Relaxed crystal structures

K2SnS3 (C2/m), relaxed in r2SCAN:
{"group": "C2/m", "cell": {"a": 13.839, "b": 6.888, "c": 9.583, "beta": 126.1}, "sites": [["Sn", "4i", 0.132, 0, 0.1968], ["S", "4i", 0.3116, 0, 0.224], ["S", "4i", 0.1295, 0, 0.4389], ["S", "4g", 0, 0.2616, 0], ["K", "4i", 0.5812, 0, 0.3665], ["K", "4i", 0.8295, 0, 0.195]]}

K2Cu8S7 (I-4m2), relaxed in r2SCAN:
{"group": "I-4m2", "cell": {"a": 3.802, "c": 41.909}, "sites": [["S", "2a", 0, 0, 0], ["Cu", "4f", 0, 0.5, 0.028], ["S", "4e", 0, 0, 0.4399], ["Cu", "4f", 0, 0.5, 0.0959], ["Cu", "4f", 0, 0.5, 0.9082], ["S", "4e", 0, 0, 0.1251], ["K", "4e", 0, 0, 0.3281], ["S", "4e", 0, 0, 0.2176], ["Cu", "2c", 0, 0.5, 0.25], ["Cu", "2d", 0, 0.5, 0.75]]}

Na2Cu6S5 (I-4m2), relaxed in r2SCAN:
{"group": "I-4m2", "cell": {"a": 3.811, "c": 29.16}, "sites": [["S", "2a", 0, 0, 0], ["Cu", "4f", 0, 0.5, 0.0398], ["S", "4e", 0, 0, 0.4126], ["Cu", "4f", 0, 0.5, 0.1358], ["Cu", "4f", 0, 0.5, 0.8691], ["S", "4e", 0, 0, 0.1859], ["Na", "4e", 0, 0, 0.2854]]}

Cu3HgS3 (Pm), relaxed in r2SCAN:
{"group": "Pm", "cell": {"a": 4.081, "b": 17.275, "c": 3.9, "beta": 92.35}, "sites": [["S", "1a", 0, 0, 0], ["Cu", "2c", 0.0794, 0.0764, 0.5083], ["Cu", "2c", 0.6597, 0.1014, -0.0094], ["S", "2c", 0.5275, 0.1525, 0.4857], ["Cu", "2c", 0.2043, 0.2566, 0.4627], ["S", "2c", 0.0798, 0.305, -0.0434], ["Hg", "2c", 0.4714, 0.4008, 0.1335], ["S", "1b", 0.7806, 0.5, 0.411]]}

K2Cu9S8 (Immm), relaxed in r2SCAN:
{"group": "Immm", "cell": {"a": 3.674, "b": 3.845, "c": 48.004}, "sites": [["K", "4i", 0, 0, 0.319], ["Cu", "2b", 0, 0.5, 0.5], ["Cu", "4j", 0.5, 0, 0.1093], ["Cu", "4j", 0.5, 0, 0.2507], ["Cu", "4j", 0.5, 0, 0.3853], ["Cu", "4j", 0.5, 0, 0.4478], ["S", "4i", 0, 0, 0.0292], ["S", "4i", 0, 0, 0.1397], ["S", "4i", 0, 0, 0.2212], ["S", "4i", 0, 0, 0.4182]]}

Ba2Cu9S8 (Immm), no spin, relaxed in r2SCAN:
{"group": "Immm", "cell": {"a": 3.757, "b": 3.876, "c": 46.665}, "sites": [["Ba", "4i", 0, 0, 0.3188], ["Cu", "2b", 0, 0.5, 0.5], ["Cu", "4j", 0.5, 0, 0.11], ["Cu", "4j", 0.5, 0, 0.2504], ["Cu", "4j", 0.5, 0, 0.3856], ["Cu", "4j", 0.5, 0, 0.4473], ["S", "4i", 0, 0, 0.0297], ["S", "4i", 0, 0, 0.1427], ["S", "4i", 0, 0, 0.2195], ["S", "4i", 0, 0, 0.4174]]}

Cu5HgS4 (C2), relaxed in r2SCAN:
{"group": "C2", "cell": {"a": 5.589, "b": 5.392, "c": 22.99, "beta": 90.17}, "sites": [["S", "2a", 0, 0, 0], ["Cu", "4c", 0.2046, 0.3085, 0.0506], ["Cu", "4c", 0.1542, 0.8188, 0.0833], ["S", "4c", -0.0181, 0.486, 0.1229], ["Cu", "4c", 0.2328, 0.2446, 0.1785], ["S", "4c", -0.0167, 0.0037, 0.2326], ["Cu", "4c", 0.1958, 0.1712, 0.3072], ["Cu", "4c", 0.1543, 0.6677, 0.2739], ["S", "4c", -0.0069, 0.4764, 0.3542], ["Hg", "4c", 0.1098, 0.7688, 0.4294], ["S", "2b", 0, 0.0825, 0.5]]}

KCu4S3 (P4/mmm), no spin, relaxed in r2SCAN:
{"group": "P4/mmm", "cell": {"a": 3.857, "c": 9.299}, "sites": [["K", "1a", 0, 0, 0], ["Cu", "4i", 0, 0.5, 0.3403], ["S", "1b", 0, 0, 0.5], ["S", "2h", 0.5, 0.5, 0.2065]]}

K3Cu6S7 (P-4m2), relaxed in r2SCAN:
{"group": "P-4m2", "cell": {"a": 3.795, "c": 21.703}, "sites": [["S", "1a", 0, 0, 0], ["Cu", "2g", 0, 0.5, 0.0569], ["S", "2f", 0.5, 0.5, 0.1082], ["K", "2e", 0, 0, 0.1932], ["S", "2f", 0.5, 0.5, 0.2852], ["Cu", "2g", 0, 0.5, 0.3473], ["Cu", "2g", 0, 0.5, 0.6524], ["S", "2e", 0, 0, 0.4103], ["K", "1c", 0.5, 0.5, 0.5]]}

K3Cu8S8 (Imm2), relaxed in r2SCAN:
{"group": "Imm2", "cell": {"a": 3.787, "b": 3.793, "c": 49.51}, "sites": [["K", "2a", 0, 0, 0], ["S", "2a", 0, 0, 0.5407], ["Cu", "2b", 0, 0.5, 0.0679], ["Cu", "2b", 0, 0.5, 0.5681], ["S", "2a", 0, 0, 0.0956], ["K", "2a", 0, 0, 0.635], ["S", "2a", 0, 0, 0.1744], ["Cu", "2b", 0, 0.5, 0.2019], ["Cu", "2b", 0, 0.5, 0.7019], ["S", "2a", 0, 0, 0.7295], ["K", "2a", 0, 0, 0.2683], ["S", "2a", 0, 0, 0.8081], ["Cu", "2b", 0, 0.5, 0.3329], ["Cu", "2b", 0, 0.5, 0.8365], ["S", "2a", 0, 0, 0.3635], ["Cu", "2b", 0, 0.5, 0.3906], ["S", "2a", 0, 0, 0.9143], ["Cu", "2b", 0, 0.5, 0.9397], ["S", "2a", 0, 0, 0.4629]]}

TlCu2S2 (I4/mmm), no spin, relaxed in r2SCAN:
{"group": "I4/mmm", "cell": {"a": 3.759, "c": 13.615}, "sites": [["Tl", "2a", 0, 0, 0], ["Cu", "4d", 0, 0.5, 0.25], ["S", "4e", 0, 0, 0.3517]]}

Tl3Cu8S8 (Imm2), no spin, relaxed in r2SCAN:
{"group": "Imm2", "cell": {"a": 3.735, "b": 3.765, "c": 50.966}, "sites": [["Tl", "2a", 0, 0, 0], ["S", "2a", 0, 0, 0.5466], ["Cu", "2b", 0, 0.5, 0.0731], ["Cu", "2b", 0, 0.5, 0.573], ["S", "2a", 0, 0, 0.1006], ["Tl", "2a", 0, 0, 0.6401], ["S", "2a", 0, 0, 0.1799], ["Cu", "2b", 0, 0.5, 0.207], ["Cu", "2b", 0, 0.5, 0.7072], ["S", "2a", 0, 0, 0.7344], ["Tl", "2a", 0, 0, 0.2735], ["S", "2a", 0, 0, 0.8135], ["Cu", "2b", 0, 0.5, 0.3384], ["Cu", "2b", 0, 0.5, 0.8416], ["S", "2a", 0, 0, 0.3684], ["Cu", "2b", 0, 0.5, 0.395], ["S", "2a", 0, 0, 0.9184], ["Cu", "2b", 0, 0.5, 0.943], ["S", "2a", 0, 0, 0.4679]]}

K2Cu9S8 (Pmm2), no spin, relaxed in r2SCAN:
{"group": "Pmm2", "cell": {"a": 3.795, "b": 3.797, "c": 23.461}, "sites": [["K", "1a", 0, 0, 0], ["S", "1d", 0.5, 0.5, 0.0855], ["Cu", "1b", 0, 0.5, 0.1426], ["Cu", "1c", 0.5, 0, 0.1432], ["S", "1a", 0, 0, 0.2012], ["K", "1d", 0.5, 0.5, 0.2832], ["S", "1a", 0, 0, 0.3671], ["Cu", "1b", 0, 0.5, 0.4195], ["Cu", "1c", 0.5, 0, 0.4269], ["S", "1d", 0.5, 0.5, 0.4844], ["Cu", "1b", 0, 0.5, 0.5384], ["S", "1a", 0, 0, 0.5937], ["Cu", "1b", 0, 0.5, 0.6597], ["Cu", "1c", 0.5, 0, 0.6465], ["S", "1d", 0.5, 0.5, 0.7123], ["Cu", "1c", 0.5, 0, 0.7702], ["S", "1a", 0, 0, 0.8199], ["Cu", "1b", 0, 0.5, 0.8733], ["S", "1d", 0.5, 0.5, 0.9217]]}
